Relaxed surfaces of K4Ni3F10 (I4/mmm)

Miller indices refer to the conventional cell with roughly a = 4.1 Å, c = 29.4 Å. A slab's termination, or an adsorbate's site, needn't be the most stable one. Unless it was free, the lattice is the bulk crystal's, which may come from another functional.

A (001) slab (20 F, 8 K and 6 Ni atoms), relaxed in r2SCAN+U:
34
Lattice="5.679 0 0 0 5.679 0 0 0 27.6064" pbc="T T F"
F 0 0 7.804
F 2.839 2.839 7.804
K 2.839 0 7.943
K 0 2.839 7.943
Ni 0 0 9.782
F 1.42 1.42 9.811
F 4.259 1.42 9.811
Ni 2.839 2.839 9.782
F 1.42 4.259 9.811
F 4.259 4.259 9.811
F 0 0 11.8
K 2.839 0 11.819
K 0 2.839 11.819
F 2.839 2.839 11.8
Ni 0 0 13.803
F 1.42 1.42 13.803
F 4.259 1.42 13.803
Ni 2.839 2.839 13.803
F 1.42 4.259 13.803
F 4.259 4.259 13.803
F 0 0 15.807
K 2.839 0 15.788
K 0 2.839 15.788
F 2.839 2.839 15.807
Ni 0 0 17.825
F 1.42 1.42 17.795
F 4.259 1.42 17.795
Ni 2.839 2.839 17.825
F 1.42 4.259 17.795
F 4.259 4.259 17.795
K 2.839 0 19.663
K 0 2.839 19.663
F 0 0 19.802
F 2.839 2.839 19.802
